Relaxed structures: Pnma MoO3(100) on R-3m KPrO2(0001)

5 cells of MoO3(100) on 6 of KPrO2(0001), with [010] along [11-20]; the film is strained by −1.1% and −2.9% in the plane and +2.1% along its normal. The learned potential PET-MAD placed the film on the substrate, for up to three pairs of terminations. DFT then relaxed up to 6 Å on each side of the interface, with the rest of the substrate held and the rest of the film rigid, and the same atoms of each slab alone.

The interface (18 K, 30 Mo, 126 O and 18 Pr atoms), relaxed in r2SCAN+rVV10:
192
Lattice="-1.8235 3.1584 0 -16.4117 -9.4753 0 0 0 53.76" pbc="T T F"
K -14.761 -6.418 6.661
K -9.291 -3.26 6.661
K -3.82 -0.102 6.661
O -12.877 -7.433 8.241
O -7.406 -4.274 8.241
O -1.935 -1.116 8.241
O -16.357 -7.336 8.436
O -10.886 -4.178 8.436
O -5.415 -1.019 8.436
Pr -12.764 -5.26 9.394
Pr -7.294 -2.102 9.394
Pr -1.823 1.057 9.394
Pr -14.604 -8.428 9.651
Pr -9.133 -5.269 9.651
Pr -3.663 -2.111 9.651
O -11.004 -6.353 10.723
O -5.533 -3.195 10.723
O -0.063 -0.036 10.723
O -14.548 -6.291 10.809
O -9.077 -3.133 10.809
O -3.607 0.026 10.809
K -16.412 -7.37 12.634
K -12.765 -7.37 12.634
K -10.941 -4.211 12.634
K -7.294 -4.211 12.634
K -5.471 -1.053 12.634
K -1.823 -1.053 12.634
O -14.588 -8.422 14.523
O -12.765 -5.264 14.523
O -9.118 -5.264 14.523
O -7.294 -2.106 14.523
O -3.647 -2.106 14.523
O -1.823 1.053 14.523
Pr -14.588 -6.317 15.737
Pr -10.941 -6.317 15.737
Pr -9.118 -3.158 15.737
Pr -5.471 -3.158 15.737
Pr -3.647 0 15.737
Pr 0 0 15.737
O -16.412 -7.37 16.952
O -12.765 -7.37 16.952
O -10.941 -4.211 16.952
O -7.294 -4.211 16.952
O -5.471 -1.053 16.952
O -1.823 -1.053 16.952
K -14.588 -8.422 18.84
K -12.765 -5.264 18.84
K -9.118 -5.264 18.84
K -7.294 -2.106 18.84
K -3.647 -2.106 18.84
K -1.823 1.053 18.84
O -14.637 -6.343 20.619
O -16.368 -9.449 20.724
O -10.877 -6.278 20.731
O -9.153 -3.177 20.67
O -3.711 -0.036 20.669
O -5.409 -3.122 20.804
Pr -12.761 -7.366 21.803
Pr -1.827 -1.053 21.842
Pr -7.29 -4.207 21.888
Pr -16.421 -7.373 22.051
Pr -10.948 -4.213 22.076
Pr -5.47 -1.051 22.153
O -12.845 -5.309 22.962
O -7.378 -2.152 23.045
O -1.887 1.018 22.986
O -14.485 -8.361 23.102
O -9.029 -5.211 23.16
O -3.514 -2.027 23.183
K -14.434 -6.222 24.853
K -9.072 -3.127 25.037
K -3.335 0.188 25.036
O -13.453 -7.759 26.79
O -10.076 -5.805 26.787
O -7.016 -4.04 26.763
O -3.5 -2.011 26.788
O -0.449 -0.247 26.768
Mo -13.53 -7.801 28.487
Mo -10.231 -5.895 28.466
Mo -6.97 -4.013 28.46
Mo -3.67 -2.109 28.474
Mo -0.415 -0.228 28.456
O -11.794 -6.798 28.646
O -5.24 -3.014 28.594
O -15.092 -8.702 28.653
O -8.512 -4.904 28.776
O -1.962 -1.121 28.776
O -14.328 -6.156 29.016
O -11.042 -4.258 29.012
O -7.747 -2.356 28.991
O -4.496 -0.479 29.012
O -1.194 1.428 28.993
O -13.41 -7.732 30.856
O -10.137 -5.842 30.88
O -6.835 -3.935 30.869
O -3.577 -2.055 30.868
O -0.277 -0.148 30.881
O -15.912 -7.07 31.188
O -12.635 -5.178 31.189
O -9.348 -3.281 31.188
O -6.067 -1.386 31.19
O -2.787 0.507 31.187
Mo -14.161 -6.06 31.467
Mo -10.876 -4.163 31.467
Mo -7.595 -2.268 31.467
Mo -4.314 -0.375 31.467
Mo -1.03 1.522 31.467
O -14.235 -6.101 33.131
O -10.952 -4.206 33.131
O -7.67 -2.311 33.131
O -4.388 -0.416 33.131
O -1.105 1.479 33.131
O -14.964 -8.629 33.755
O -11.682 -6.734 33.755
O -8.4 -4.839 33.755
O -5.117 -2.943 33.755
O -1.835 -1.048 33.755
Mo -14.88 -8.562 35.424
Mo -11.598 -6.667 35.424
Mo -8.316 -4.772 35.424
Mo -5.033 -2.877 35.424
Mo -1.751 -0.981 35.424
O -13.4 -7.649 35.698
O -10.117 -5.754 35.698
O -6.835 -3.859 35.698
O -3.553 -1.964 35.698
O -0.27 -0.069 35.698
O -16.014 -7.088 35.98
O -12.732 -5.193 35.98
O -9.45 -3.298 35.98
O -6.167 -1.403 35.98
O -2.885 0.492 35.98
O -15.078 -8.661 37.851
O -11.795 -6.766 37.851
O -8.513 -4.871 37.851
O -5.231 -2.976 37.851
O -1.948 -1.081 37.851
O -14.416 -6.199 38.135
O -11.134 -4.304 38.135
O -7.852 -2.409 38.135
O -4.569 -0.514 38.135
O -1.287 1.381 38.135
Mo -16.209 -7.197 38.408
Mo -12.927 -5.301 38.408
Mo -9.645 -3.406 38.408
Mo -6.362 -1.511 38.408
Mo -3.08 0.384 38.408
O -16.121 -7.136 40.078
O -12.839 -5.241 40.078
O -9.557 -3.346 40.078
O -6.274 -1.451 40.078
O -2.992 0.444 40.078
O -13.57 -7.769 40.712
O -10.288 -5.874 40.712
O -7.005 -3.979 40.712
O -3.723 -2.084 40.712
O -0.441 -0.189 40.712
Mo -13.66 -7.822 42.38
Mo -10.378 -5.927 42.38
Mo -7.096 -4.032 42.38
Mo -3.813 -2.136 42.38
Mo -0.531 -0.241 42.38
O -15.165 -8.687 42.663
O -11.883 -6.792 42.663
O -8.601 -4.897 42.663
O -5.318 -3.002 42.663
O -2.036 -1.107 42.663
O -14.36 -6.119 42.928
O -11.078 -4.224 42.928
O -7.796 -2.329 42.928
O -4.513 -0.434 42.928
O -1.231 1.461 42.928
O -13.488 -7.722 44.823
O -10.206 -5.827 44.823
O -6.924 -3.932 44.823
O -3.641 -2.037 44.823
O -0.359 -0.142 44.823
O -15.966 -7.043 45.113
O -12.683 -5.148 45.113
O -9.401 -3.253 45.113
O -6.119 -1.358 45.113
O -2.836 0.537 45.113
Mo -14.189 -6.025 45.391
Mo -10.907 -4.13 45.391
Mo -7.624 -2.235 45.391
Mo -4.342 -0.34 45.391
Mo -1.06 1.555 45.391
O -14.28 -6.078 47.051
O -10.998 -4.183 47.051
O -7.716 -2.288 47.051
O -4.434 -0.393 47.051
O -1.151 1.502 47.051

The strained slab of Pnma MoO3(100) alone (30 Mo and 90 O atoms), relaxed in r2SCAN+rVV10:
120
Lattice="-1.8235 3.1584 0 -16.4117 -9.4753 0 0 0 33.6" pbc="T T F"
O -13.527 -7.792 6.725
O -10.244 -5.897 6.725
O -6.963 -4.002 6.725
O -3.679 -2.107 6.725
O -0.397 -0.213 6.725
Mo -13.614 -7.841 8.386
Mo -10.331 -5.947 8.386
Mo -7.049 -4.052 8.386
Mo -3.767 -2.157 8.386
Mo -0.484 -0.262 8.386
O -15.123 -8.711 8.67
O -11.84 -6.816 8.67
O -8.558 -4.921 8.67
O -5.276 -3.026 8.67
O -1.993 -1.131 8.67
O -14.31 -6.136 8.943
O -11.027 -4.242 8.943
O -7.745 -2.346 8.943
O -4.463 -0.451 8.943
O -1.18 1.443 8.943
O -13.444 -7.744 10.844
O -10.162 -5.849 10.844
O -6.879 -3.954 10.843
O -3.597 -2.059 10.844
O -0.314 -0.164 10.844
O -15.914 -7.064 11.11
O -12.632 -5.169 11.11
O -9.349 -3.274 11.11
O -6.067 -1.379 11.11
O -2.784 0.516 11.11
Mo -14.135 -6.039 11.396
Mo -10.853 -4.144 11.396
Mo -7.571 -2.249 11.396
Mo -4.288 -0.353 11.396
Mo -1.006 1.542 11.396
O -14.225 -6.09 13.062
O -10.943 -4.195 13.062
O -7.661 -2.3 13.062
O -4.378 -0.405 13.062
O -1.096 1.49 13.062
O -14.955 -8.617 13.685
O -11.673 -6.722 13.685
O -8.39 -4.827 13.685
O -5.108 -2.932 13.685
O -1.826 -1.037 13.685
Mo -14.871 -8.551 15.354
Mo -11.589 -6.655 15.354
Mo -8.306 -4.76 15.354
Mo -5.024 -2.865 15.354
Mo -1.742 -0.97 15.354
O -13.39 -7.638 15.628
O -10.108 -5.743 15.628
O -6.826 -3.848 15.628
O -3.543 -1.953 15.628
O -0.261 -0.058 15.628
O -16.005 -7.077 15.91
O -12.723 -5.182 15.91
O -9.44 -3.287 15.91
O -6.158 -1.392 15.91
O -2.876 0.503 15.91
O -15.068 -8.65 17.781
O -11.786 -6.755 17.781
O -8.504 -4.86 17.781
O -5.221 -2.965 17.781
O -1.939 -1.07 17.781
O -14.407 -6.188 18.065
O -11.125 -4.293 18.065
O -7.843 -2.398 18.065
O -4.56 -0.502 18.065
O -1.278 1.393 18.065
Mo -16.2 -7.185 18.338
Mo -12.918 -5.29 18.338
Mo -9.636 -3.395 18.338
Mo -6.353 -1.5 18.338
Mo -3.071 0.395 18.338
O -16.112 -7.125 20.008
O -12.83 -5.23 20.008
O -9.547 -3.335 20.008
O -6.265 -1.44 20.008
O -2.983 0.455 20.008
O -13.561 -7.758 20.642
O -10.279 -5.863 20.642
O -6.996 -3.968 20.642
O -3.714 -2.073 20.642
O -0.432 -0.178 20.642
Mo -13.651 -7.811 22.31
Mo -10.369 -5.915 22.31
Mo -7.086 -4.02 22.31
Mo -3.804 -2.125 22.31
Mo -0.522 -0.23 22.31
O -15.156 -8.676 22.593
O -11.874 -6.781 22.593
O -8.591 -4.886 22.593
O -5.309 -2.991 22.593
O -2.027 -1.096 22.593
O -14.351 -6.108 22.858
O -11.069 -4.213 22.858
O -7.787 -2.318 22.858
O -4.504 -0.423 22.858
O -1.222 1.472 22.858
O -13.479 -7.711 24.754
O -10.197 -5.816 24.754
O -6.914 -3.921 24.754
O -3.632 -2.026 24.754
O -0.35 -0.131 24.754
O -15.956 -7.032 25.043
O -12.674 -5.137 25.043
O -9.392 -3.242 25.043
O -6.109 -1.347 25.043
O -2.827 0.548 25.043
Mo -14.18 -6.014 25.321
Mo -10.897 -4.119 25.321
Mo -7.615 -2.224 25.321
Mo -4.333 -0.329 25.321
Mo -1.05 1.566 25.321
O -14.271 -6.067 26.982
O -10.989 -4.172 26.982
O -7.707 -2.277 26.982
O -4.424 -0.382 26.982
O -1.142 1.513 26.982
